Relaxed structures from a DFT study of an adatom of S on free-standing monolayer 1T-SnS2

They can include metastable forms and reference structures, such as a clean host or a free molecule. Learned potentials proposed many of the starting structures, and made any amorphous part.

A slab (S73Sn36, charge +2, net moment 2 μB), relaxed in HSE06:
109
Lattice="21.9573 0 0 -10.9787 19.0156 0 0 0 19" pbc="T T F"
S 1.917 1.107 6.726
S 16.363 1.116 6.706
S 9.148 13.619 6.714
S 5.512 1.059 6.809
S 9.144 1.056 6.82
S 12.776 1.061 6.804
S -0.01 4.208 6.842
S 3.672 4.245 6.809
S 7.322 4.228 6.812
S 10.968 4.23 6.812
S 14.616 4.249 6.807
S 18.301 4.211 6.839
S -1.833 7.386 6.849
S 1.823 7.391 6.839
S 5.486 7.393 6.82
S 9.146 7.386 6.813
S 12.805 7.394 6.823
S 16.467 7.393 6.842
S 7.307 10.536 6.806
S 10.987 10.536 6.809
S -3.662 10.563 6.849
S -0.004 10.563 6.847
S 3.657 10.566 6.837
S 14.635 10.566 6.842
S -5.499 13.736 6.85
S -1.833 13.731 6.846
S 1.833 13.736 6.844
S 5.497 13.746 6.835
S 12.797 13.745 6.842
S -7.339 16.903 6.843
S -3.666 16.9 6.839
S -0.001 16.9 6.836
S 3.673 16.904 6.833
S 20.128 0.978 6.919
S 7.387 16.941 6.914
S 10.911 16.941 6.922
Sn 0.209 0.12 8.142
Sn 18.074 0.129 8.11
Sn 9.149 15.594 8.122
Sn 3.732 0.006 8.261
Sn 7.336 0.001 8.279
Sn 10.954 0.001 8.277
Sn 14.557 0.007 8.251
Sn -1.834 3.203 8.309
Sn 1.871 3.229 8.261
Sn 5.51 3.182 8.263
Sn 9.145 3.172 8.272
Sn 12.78 3.183 8.261
Sn 16.418 3.233 8.255
Sn 7.319 6.335 8.273
Sn 10.972 6.335 8.274
Sn -3.665 6.357 8.296
Sn -0.001 6.357 8.296
Sn 3.668 6.354 8.279
Sn 14.623 6.355 8.282
Sn -5.487 9.509 8.297
Sn -1.832 9.514 8.303
Sn 1.822 9.51 8.292
Sn 5.477 9.488 8.278
Sn 9.146 9.478 8.263
Sn 12.814 9.487 8.283
Sn 7.285 12.605 8.254
Sn 11.009 12.604 8.258
Sn -7.306 12.664 8.297
Sn -3.656 12.672 8.303
Sn -0.008 12.673 8.3
Sn 3.642 12.665 8.291
Sn -9.121 15.826 8.312
Sn -5.474 15.837 8.296
Sn -1.832 15.84 8.291
Sn 1.81 15.838 8.29
Sn 5.458 15.829 8.302
S 0.014 2.073 9.706
S 3.651 2.109 9.701
S 7.314 2.112 9.725
S 10.978 2.112 9.723
S 14.641 2.108 9.693
S 18.272 2.068 9.694
S 1.828 5.281 9.74
S 5.485 5.278 9.725
S 9.145 5.28 9.724
S 12.805 5.277 9.726
S 16.463 5.28 9.739
S 3.656 8.451 9.74
S 7.317 8.452 9.724
S 10.973 8.452 9.727
S 14.635 8.45 9.745
S 1.829 11.621 9.749
S 5.488 11.62 9.735
S 9.145 11.626 9.697
S 12.804 11.618 9.741
S 0 14.79 9.749
S 7.363 14.794 9.695
S 10.93 14.79 9.7
S -9.175 17.993 9.707
S -5.491 17.959 9.74
S -1.832 17.958 9.74
S 1.827 17.96 9.734
S 5.515 17.999 9.69
S -1.834 5.274 9.757
S -3.662 8.449 9.754
S -0.002 8.45 9.752
S -5.492 11.62 9.754
S -1.831 11.62 9.757
S -7.327 14.791 9.759
S -3.662 14.79 9.752
S 3.664 14.794 9.751
S 9.143 17.958 10.42
S 9.322 17.985 12.294

A slab (S73Sn36, charge +1, net moment 1 μB), relaxed in HSE06:
109
Lattice="21.9573 0 0 -10.9787 19.0156 0 0 0 19" pbc="T T F"
S 9.125 1.05 7.497
S 12.795 1.055 7.452
S 16.468 1.057 7.473
S 7.327 4.231 7.507
S 10.984 4.235 7.461
S 14.638 4.244 7.466
S 18.306 4.248 7.546
S 5.498 7.4 7.507
S 9.164 7.404 7.473
S 12.829 7.41 7.487
S 16.5 7.401 7.548
S 3.642 10.548 7.496
S 7.329 10.565 7.461
S 11.002 10.576 7.487
S 14.659 10.577 7.533
S -1.846 13.725 7.534
S 1.807 13.717 7.485
S 5.481 13.724 7.451
S 9.164 13.725 7.467
S 12.829 13.759 7.548
S -0.026 16.892 7.486
S 3.645 16.895 7.452
S 7.319 16.904 7.473
S 11.002 16.901 7.549
S 5.439 1.054 7.628
S 20.147 1.068 7.647
S 1.802 7.354 7.626
S -0.01 10.535 7.56
S -3.646 10.551 7.567
S -5.494 13.753 7.568
S -3.69 16.909 7.561
S 3.657 4.225 7.66
S -1.79 7.344 7.651
S -7.343 16.964 7.652
S 1.759 1.17 7.921
S 0.063 4.108 7.919
Sn 9.185 3.173 8.933
Sn 12.799 3.169 8.906
Sn 16.403 3.17 8.925
Sn 10.995 6.349 8.925
Sn 5.511 9.538 8.932
Sn 9.166 9.518 8.925
Sn 3.653 12.676 8.921
Sn 7.314 12.67 8.906
Sn 1.817 15.839 8.919
Sn 5.465 15.827 8.899
Sn 9.117 15.79 8.926
Sn -0.005 19.012 8.921
Sn 3.63 19.005 8.899
Sn 7.333 0.003 9.006
Sn 5.588 3.191 9.03
Sn 3.727 6.414 9.029
Sn 7.359 6.362 8.95
Sn 14.634 6.351 8.952
Sn -5.489 9.516 9.003
Sn -1.827 9.514 9.043
Sn 1.839 9.519 9.005
Sn 12.818 9.514 8.957
Sn -7.312 12.674 9.004
Sn -3.657 12.679 9.006
Sn -0.003 12.677 8.975
Sn 10.987 12.668 8.953
Sn -5.483 15.846 9.044
Sn -1.831 15.844 8.975
Sn 7.26 18.982 8.952
Sn 19.974 3.194 9.058
Sn 18.281 6.362 9.054
Sn 12.82 15.821 9.055
Sn 10.923 18.873 9.064
Sn 3.684 0.001 9.187
Sn 0.012 6.36 9.185
Sn 2.034 3.287 9.316
S 7.413 2.127 10.443
S 11.004 2.111 10.373
S 14.608 2.099 10.365
S 18.171 2.086 10.445
S 5.565 5.326 10.449
S 9.185 5.292 10.383
S 12.811 5.274 10.375
S 16.437 5.259 10.42
S 14.631 8.447 10.423
S 3.718 8.526 10.442
S 7.345 8.479 10.382
S 10.985 8.455 10.384
S 1.845 11.642 10.418
S 5.5 11.644 10.372
S 9.143 11.628 10.375
S 12.801 11.617 10.423
S 0.012 14.797 10.408
S 3.655 14.79 10.364
S 7.291 14.771 10.365
S 10.943 14.776 10.421
S 5.448 17.936 10.372
S 9.059 17.862 10.446
S -1.804 17.962 10.419
S 1.827 17.956 10.365
S -3.669 8.461 10.489
S 0.01 8.5 10.53
S -5.487 11.622 10.457
S -1.822 11.637 10.46
S -7.316 14.777 10.49
S -3.641 14.789 10.46
S -5.442 17.944 10.532
S 3.893 2.135 10.624
S -1.873 5.252 10.565
S 1.965 5.475 10.623
S -9.195 17.936 10.568
S -0.739 1.682 11.092
S 0.899 2.639 11.549

A slab (S73Sn36, charge +1, net moment 1 μB), relaxed in HSE06:
109
Lattice="21.9573 0 0 -10.9787 19.0156 0 0 0 19" pbc="T T F"
S 9.152 13.643 6.982
S 1.87 1.099 7.111
S 5.504 1.077 7.119
S 9.153 1.074 7.118
S 12.803 1.077 7.122
S 16.438 1.097 7.119
S 3.666 4.249 7.127
S 7.324 4.24 7.117
S 10.982 4.24 7.118
S 14.639 4.248 7.13
S -1.827 7.404 7.142
S 1.829 7.407 7.132
S 5.49 7.404 7.114
S 9.153 7.398 7.104
S 12.815 7.404 7.114
S 16.476 7.406 7.132
S -3.654 10.579 7.126
S 0.002 10.58 7.126
S 3.66 10.578 7.115
S 7.313 10.554 7.085
S 10.992 10.553 7.085
S 14.645 10.578 7.114
S -5.486 13.753 7.117
S -1.826 13.75 7.122
S 1.834 13.754 7.119
S 5.492 13.756 7.102
S 12.813 13.754 7.099
S -7.32 16.929 7.121
S -3.657 16.921 7.12
S 0.005 16.921 7.121
S 3.669 16.929 7.125
S 10.962 16.962 7.149
S -0.007 4.229 7.163
S 18.311 4.229 7.164
S 7.343 16.964 7.155
S 20.13 1.022 7.254
Sn 9.153 15.679 8.351
Sn 9.152 9.505 8.542
Sn 7.299 12.646 8.522
Sn 11.005 12.646 8.521
Sn 3.707 0.022 8.577
Sn 7.335 0.017 8.571
Sn 10.97 0.017 8.572
Sn 14.598 0.022 8.582
Sn 0.138 0.088 8.581
Sn 18.169 0.088 8.596
Sn -1.826 3.206 8.646
Sn 1.859 3.227 8.596
Sn 5.506 3.193 8.575
Sn 9.153 3.187 8.572
Sn 12.799 3.193 8.578
Sn 16.446 3.227 8.6
Sn -3.657 6.367 8.596
Sn 0.005 6.367 8.596
Sn 3.67 6.366 8.578
Sn 7.324 6.352 8.567
Sn 10.981 6.352 8.567
Sn 14.635 6.366 8.579
Sn -5.482 9.526 8.574
Sn -1.826 9.529 8.583
Sn 1.83 9.526 8.575
Sn 5.487 9.511 8.56
Sn 12.818 9.511 8.559
Sn -7.305 12.686 8.56
Sn -3.652 12.692 8.573
Sn 0 12.692 8.574
Sn 3.653 12.686 8.561
Sn -9.129 15.853 8.562
Sn -5.476 15.859 8.57
Sn -1.826 15.86 8.571
Sn 1.824 15.859 8.572
Sn 5.477 15.853 8.567
S 7.379 14.813 9.946
S 10.927 14.814 9.944
S 3.673 2.128 10.027
S 7.326 2.127 10.024
S 10.979 2.128 10.025
S 14.631 2.129 10.031
S 1.845 5.318 10.046
S 5.497 5.303 10.025
S 9.152 5.301 10.019
S 12.807 5.303 10.026
S 16.46 5.32 10.047
S -3.658 8.477 10.037
S 0.006 8.477 10.037
S 3.668 8.477 10.025
S 7.327 8.474 10.007
S 10.979 8.474 10.007
S 14.637 8.478 10.025
S -5.489 11.641 10.022
S -1.826 11.641 10.029
S 1.837 11.641 10.023
S 5.5 11.642 10.005
S 9.153 11.646 9.967
S 12.805 11.642 10.004
S -7.326 14.802 10.017
S -3.658 14.805 10.024
S 0.005 14.805 10.025
S 3.673 14.801 10.019
S -9.122 17.967 10.034
S -5.477 17.969 10.027
S -1.827 17.972 10.025
S 1.822 17.969 10.03
S 5.465 17.965 10.042
S 0.04 2.15 10.067
S 18.265 2.156 10.072
S -1.826 5.315 10.066
S 9.15 18.08 10.08
S 9.15 17.995 12.018

A slab (S73Sn36), relaxed in HSE06:
109
Lattice="21.9573 0 0 -10.9787 19.0156 0 0 0 19" pbc="T T F"
S 1.858 1.074 7.08
S 5.502 1.059 7.113
S 9.161 1.06 7.149
S 20.11 1.058 7.141
S -0.006 4.23 7.115
S 3.667 4.235 7.115
S 7.33 4.232 7.143
S 18.282 4.224 7.146
S -1.837 7.396 7.121
S 1.833 7.402 7.124
S 5.498 7.403 7.148
S 16.457 7.39 7.146
S -3.664 10.561 7.123
S 0.003 10.568 7.13
S 14.629 10.556 7.143
S -5.491 13.726 7.117
S -1.825 13.734 7.129
S 12.8 13.721 7.14
S -7.318 16.896 7.111
S -3.651 16.903 7.121
S 10.97 16.889 7.138
S 12.809 1.056 7.183
S 16.429 1.068 7.158
S 10.984 4.227 7.173
S 14.63 4.224 7.176
S 9.153 7.398 7.172
S 12.803 7.39 7.169
S 3.665 10.57 7.158
S 7.318 10.564 7.179
S 10.973 10.557 7.171
S 1.834 13.736 7.161
S 5.486 13.73 7.186
S 9.138 13.694 7.153
S 0.009 16.905 7.159
S 3.655 16.902 7.188
S 7.299 16.892 7.178
Sn 0.074 0.043 8.517
Sn 7.323 -0.002 8.575
Sn 18.224 0.038 8.579
Sn -1.831 3.17 8.583
Sn 1.834 3.188 8.56
Sn 5.491 3.17 8.57
Sn 9.148 3.169 8.608
Sn 12.805 3.169 8.635
Sn 16.462 3.185 8.628
Sn -3.66 6.34 8.585
Sn -0.002 6.342 8.564
Sn 3.66 6.343 8.577
Sn 7.318 6.338 8.607
Sn 10.976 6.337 8.627
Sn 14.635 6.342 8.617
Sn -5.49 9.508 8.585
Sn -1.831 9.508 8.571
Sn 1.827 9.508 8.585
Sn 5.484 9.504 8.616
Sn 9.147 9.505 8.631
Sn 12.81 9.504 8.614
Sn -7.318 12.676 8.58
Sn -3.66 12.676 8.569
Sn -0.003 12.675 8.59
Sn 3.654 12.675 8.623
Sn 7.302 12.663 8.644
Sn 10.989 12.664 8.621
Sn -9.149 15.845 8.577
Sn -5.488 15.843 8.56
Sn -1.831 15.844 8.584
Sn 1.825 15.842 8.624
Sn 5.486 15.845 8.643
Sn 9.145 15.763 8.574
Sn -7.3 19.01 8.558
Sn -0.006 19.013 8.618
Sn 3.64 19.008 8.648
S 0.019 2.127 10.014
S 3.657 2.111 10.004
S 7.307 2.107 10.033
S -1.823 5.287 10.025
S 1.83 5.286 10.018
S 5.479 5.275 10.033
S -0.005 8.448 10.023
S 3.648 8.442 10.044
S -3.656 8.455 10.03
S -5.486 11.624 10.027
S -1.837 11.617 10.026
S -7.312 14.793 10.02
S -3.667 14.787 10.02
S -9.126 17.968 10.011
S -5.486 17.956 10.015
S -1.845 17.953 10.044
S 9.161 17.965 9.985
S 10.966 2.11 10.071
S 14.637 2.117 10.082
S 18.299 2.137 10.059
S 9.14 5.277 10.065
S 12.808 5.286 10.077
S 16.472 5.298 10.062
S 7.312 8.443 10.069
S 10.982 8.451 10.075
S 14.646 8.457 10.057
S 1.816 11.611 10.05
S 5.475 11.605 10.081
S 9.153 11.618 10.077
S 12.824 11.618 10.057
S -0.016 14.782 10.05
S 3.649 14.783 10.081
S 7.313 14.771 10.087
S 11 14.778 10.053
S 1.808 17.954 10.084
S 5.47 17.961 10.09
S 9.168 17.967 11.92

A slab (S73Sn36, charge +2), relaxed in rev-vdW-DF2:
109
Lattice="22.0974 0 0 -11.0487 19.1369 0 0 0 19" pbc="T T F"
S 1.83 1.106 7.24
S 3.795 4.342 7.2
S 9.186 13.68 7.2
S 11.007 16.999 7.24
S 5.542 1.075 7.286
S 7.41 4.264 7.315
S 9.221 7.435 7.34
S 5.534 7.467 7.349
S 7.35 10.611 7.349
S 11.062 10.588 7.315
S -5.516 13.813 7.342
S 12.889 13.8 7.286
S -7.364 17.01 7.272
S -3.671 17.007 7.342
S 9.224 1.062 7.357
S 12.907 1.057 7.421
S 11.068 4.248 7.37
S 14.738 4.25 7.419
S 1.817 7.431 7.412
S 12.905 7.428 7.37
S 16.587 7.431 7.421
S -3.67 10.617 7.401
S -0.003 10.624 7.42
S 3.677 10.635 7.405
S 14.741 10.618 7.358
S -1.831 13.815 7.391
S 1.847 13.828 7.42
S 5.522 13.848 7.412
S 0.019 17.007 7.401
S 16.589 1.056 7.507
S -0.073 4.163 7.535
S 18.43 4.243 7.508
S -1.836 7.411 7.461
S 3.712 17.021 7.46
S 7.408 17.118 7.535
S 20.182 1.106 7.565
Sn 2.045 3.312 8.581
Sn 9.204 15.71 8.581
Sn -10.989 19.102 8.626
Sn -9.182 15.92 8.737
Sn -7.329 19.129 8.737
Sn 5.591 3.2 8.765
Sn 9.223 3.19 8.84
Sn 3.716 6.434 8.838
Sn 7.386 6.385 8.823
Sn 9.212 9.548 8.823
Sn 12.898 9.555 8.84
Sn -7.352 12.748 8.815
Sn 7.335 12.702 8.838
Sn 11.073 12.696 8.765
Sn -5.509 15.939 8.806
Sn -3.668 19.13 8.815
Sn 12.87 3.193 8.894
Sn 11.053 6.377 8.852
Sn 14.719 6.395 8.894
Sn -5.525 9.579 8.88
Sn -1.84 9.578 8.917
Sn 1.839 9.582 8.901
Sn 5.527 9.567 8.868
Sn -3.677 12.757 8.866
Sn -0.003 12.76 8.901
Sn 3.67 12.754 8.901
Sn -1.837 15.943 8.866
Sn 1.834 15.942 8.916
Sn -0.009 19.133 8.879
Sn 14.691 0 8.957
Sn 16.508 3.227 8.956
Sn -3.703 6.415 8.958
Sn 0.003 6.403 8.96
Sn 5.505 15.933 8.959
Sn 18.316 0.074 9.098
Sn 20.143 3.238 9.1
S 3.618 2.142 10.193
S 11.003 14.934 10.193
S -9.256 18.102 10.198
S 7.334 2.121 10.3
S 1.892 5.233 10.298
S 5.523 5.291 10.281
S 9.196 5.314 10.324
S 7.377 8.499 10.327
S 11.045 8.516 10.325
S -5.542 11.722 10.343
S 9.228 11.709 10.282
S 12.879 11.725 10.3
S -7.398 14.913 10.276
S -3.707 14.899 10.334
S 7.463 14.882 10.298
S -5.565 18.088 10.275
S -1.873 18.076 10.343
S 11.018 2.126 10.362
S 14.684 2.137 10.424
S 12.873 5.326 10.367
S 16.541 5.352 10.424
S -3.694 8.541 10.408
S 0.019 8.518 10.416
S 3.694 8.496 10.367
S 14.717 8.533 10.362
S -1.85 11.707 10.384
S 1.843 11.694 10.391
S 5.538 11.689 10.367
S -0.015 14.886 10.384
S 3.682 14.862 10.416
S 1.806 18.066 10.407
S 18.289 2.198 10.548
S -1.837 5.379 10.488
S 5.472 18.039 10.487
S -0.14 1.997 10.566
S 9.247 18.258 10.567
S 21.008 0.629 11.8

A slab (S73Sn36, charge +1, net moment 1 μB), relaxed in rev-vdW-DF2:
109
Lattice="22.0974 0 0 -11.0487 19.1369 0 0 0 19" pbc="T T F"
S 1.929 1.114 6.976
S 20.228 1.04 7.116
S 5.551 1.067 7.077
S 9.214 1.064 7.107
S 12.881 1.063 7.118
S 16.525 1.088 7.093
S 18.406 4.25 7.108
S -0.005 4.255 7.088
S 3.699 4.273 7.077
S 7.375 4.258 7.097
S 11.048 4.254 7.109
S 14.721 4.261 7.109
S -1.844 7.443 7.107
S 1.843 7.447 7.106
S 5.528 7.447 7.106
S 9.208 7.44 7.108
S 12.888 7.441 7.107
S 16.572 7.442 7.11
S -3.682 10.632 7.111
S 0.002 10.635 7.116
S 3.686 10.638 7.123
S 7.361 10.624 7.115
S 11.051 10.617 7.105
S 14.731 10.63 7.108
S -5.524 13.819 7.105
S -1.837 13.821 7.116
S 1.848 13.825 7.131
S 5.531 13.836 7.147
S 9.204 13.766 7.086
S 12.885 13.814 7.103
S -7.363 17.006 7.086
S -3.677 17.01 7.106
S 0.007 17.01 7.123
S 3.698 17.01 7.149
S 11.019 16.998 7.108
S 7.403 17.035 7.215
Sn 0.145 0.082 8.368
Sn 3.73 0.001 8.546
Sn 1.866 3.229 8.547
Sn 7.378 0.001 8.586
Sn 11.036 0 8.605
Sn 14.684 0.002 8.619
Sn 18.283 0.088 8.583
Sn -1.843 3.211 8.583
Sn 5.539 3.198 8.569
Sn 9.208 3.192 8.594
Sn 12.877 3.198 8.601
Sn 16.546 3.229 8.6
Sn -3.684 6.391 8.594
Sn 0.001 6.393 8.586
Sn 3.689 6.389 8.586
Sn 7.368 6.378 8.593
Sn 11.047 6.378 8.597
Sn 14.725 6.39 8.596
Sn -5.521 9.57 8.594
Sn -1.841 9.573 8.597
Sn 1.839 9.572 8.601
Sn 5.518 9.557 8.603
Sn 9.207 9.553 8.598
Sn 12.896 9.558 8.594
Sn 7.344 12.717 8.615
Sn 11.07 12.716 8.595
Sn -7.355 12.751 8.591
Sn -3.678 12.756 8.597
Sn -0.002 12.757 8.607
Sn 3.675 12.753 8.619
Sn 9.22 15.792 8.57
Sn -9.188 15.935 8.577
Sn -5.512 15.941 8.584
Sn -1.84 15.944 8.6
Sn 1.833 15.943 8.62
Sn 5.51 15.939 8.66
S 0.015 2.071 10
S 3.672 2.119 10.028
S -9.246 18.112 9.998
S 7.356 2.126 10.069
S 11.043 2.128 10.086
S 14.729 2.135 10.085
S 18.409 2.157 10.087
S -1.833 5.311 10.075
S 1.838 5.304 10.065
S 5.519 5.308 10.069
S 9.204 5.315 10.08
S 12.89 5.32 10.084
S 16.572 5.33 10.086
S -3.68 8.506 10.083
S -0.001 8.502 10.082
S 3.677 8.496 10.086
S 7.365 8.5 10.084
S 11.051 8.505 10.082
S 14.735 8.508 10.084
S -5.523 11.697 10.081
S -1.844 11.693 10.088
S 1.836 11.69 10.096
S 5.517 11.678 10.103
S 9.214 11.689 10.081
S 12.9 11.69 10.083
S -7.367 14.894 10.072
S -3.687 14.885 10.081
S -0.007 14.882 10.097
S 3.674 14.879 10.121
S 7.374 14.85 10.11
S 11.071 14.867 10.08
S 9.141 18.035 10.08
S -5.536 18.076 10.064
S -1.853 18.073 10.086
S 1.821 18.075 10.105
S 5.494 18.095 10.116
S 9.264 18.094 12.024

A slab (S73Sn36), relaxed in rev-vdW-DF2:
109
Lattice="22.0974 0 0 -11.0487 19.1369 0 0 0 19" pbc="T T F"
S 9.177 1.05 7.436
S 12.87 1.055 7.389
S 16.565 1.054 7.439
S 11.06 4.264 7.396
S 14.751 4.271 7.433
S 9.229 7.455 7.412
S 12.927 7.461 7.444
S 3.656 10.613 7.436
S 7.381 10.637 7.397
S 11.083 10.655 7.445
S 1.807 13.798 7.431
S 5.506 13.808 7.389
S 9.232 13.829 7.435
S -0.037 16.993 7.431
S 3.656 16.995 7.396
S 7.353 17.008 7.439
S 7.368 4.257 7.451
S 5.529 7.443 7.451
S 16.626 7.438 7.54
S -3.667 10.615 7.547
S -0.018 10.598 7.527
S 14.761 10.649 7.509
S -5.532 13.844 7.548
S -1.866 13.808 7.497
S 12.913 13.869 7.541
S -3.722 17.013 7.528
S 5.468 1.049 7.6
S 18.463 4.257 7.59
S 1.801 7.402 7.6
S 11.076 17.05 7.591
S 20.247 1.058 7.661
S 3.652 4.235 7.667
S -1.795 7.382 7.657
S -7.395 17.082 7.658
S 1.786 1.186 7.957
S 0.078 4.143 7.957
Sn 9.244 3.193 8.899
Sn 12.883 3.184 8.88
Sn 16.516 3.173 8.948
Sn 7.407 6.403 8.923
Sn 11.072 6.39 8.899
Sn 5.545 9.599 8.9
Sn 9.228 9.583 8.899
Sn 3.675 12.752 8.894
Sn 7.357 12.754 8.881
Sn 1.824 15.938 8.895
Sn 5.497 15.926 8.88
Sn 9.164 15.907 8.949
Sn -0.01 19.133 8.893
Sn 3.651 19.125 8.88
Sn 7.373 0.01 8.998
Sn 5.619 3.212 9.03
Sn 14.74 6.385 8.958
Sn 3.749 6.451 9.03
Sn -5.518 9.569 9.017
Sn 1.854 9.57 8.998
Sn 12.904 9.577 8.951
Sn -7.362 12.763 9.018
Sn -3.683 12.758 9.014
Sn -0.006 12.752 8.966
Sn 11.057 12.763 8.959
Sn -1.85 15.946 8.966
Sn 7.3 19.099 8.979
Sn -3.68 6.377 9.108
Sn -1.835 9.562 9.06
Sn -9.208 15.95 9.108
Sn -5.527 15.957 9.061
Sn 3.7 0.022 9.237
Sn 20.131 3.18 9.186
Sn 0.027 6.383 9.236
Sn 10.978 19.034 9.187
Sn 2.039 3.305 9.424
S 11.069 2.128 10.375
S 14.66 2.109 10.387
S 9.253 5.329 10.384
S 12.885 5.305 10.39
S 7.399 8.539 10.384
S 11.053 8.508 10.397
S 1.861 11.717 10.436
S 5.536 11.712 10.375
S 9.195 11.695 10.391
S 7.315 14.832 10.388
S 0.011 14.891 10.426
S 3.668 14.874 10.373
S 5.448 18.03 10.398
S -1.812 18.081 10.436
S 1.825 18.067 10.373
S 18.19 2.068 10.521
S 7.49 2.153 10.459
S 16.522 5.29 10.482
S 5.633 5.379 10.474
S -3.697 8.523 10.548
S 14.717 8.501 10.46
S 3.768 8.6 10.459
S -5.523 11.696 10.501
S -1.831 11.715 10.497
S 12.879 11.685 10.461
S -7.357 14.863 10.549
S -3.66 14.884 10.498
S 11.001 14.854 10.483
S 9.044 17.909 10.521
S 0.022 8.571 10.582
S -5.457 18.061 10.582
S 3.994 2.165 10.694
S -1.878 5.322 10.676
S 2.031 5.567 10.694
S -9.22 18.039 10.677
S -0.741 1.699 10.985
S 0.908 2.654 11.611
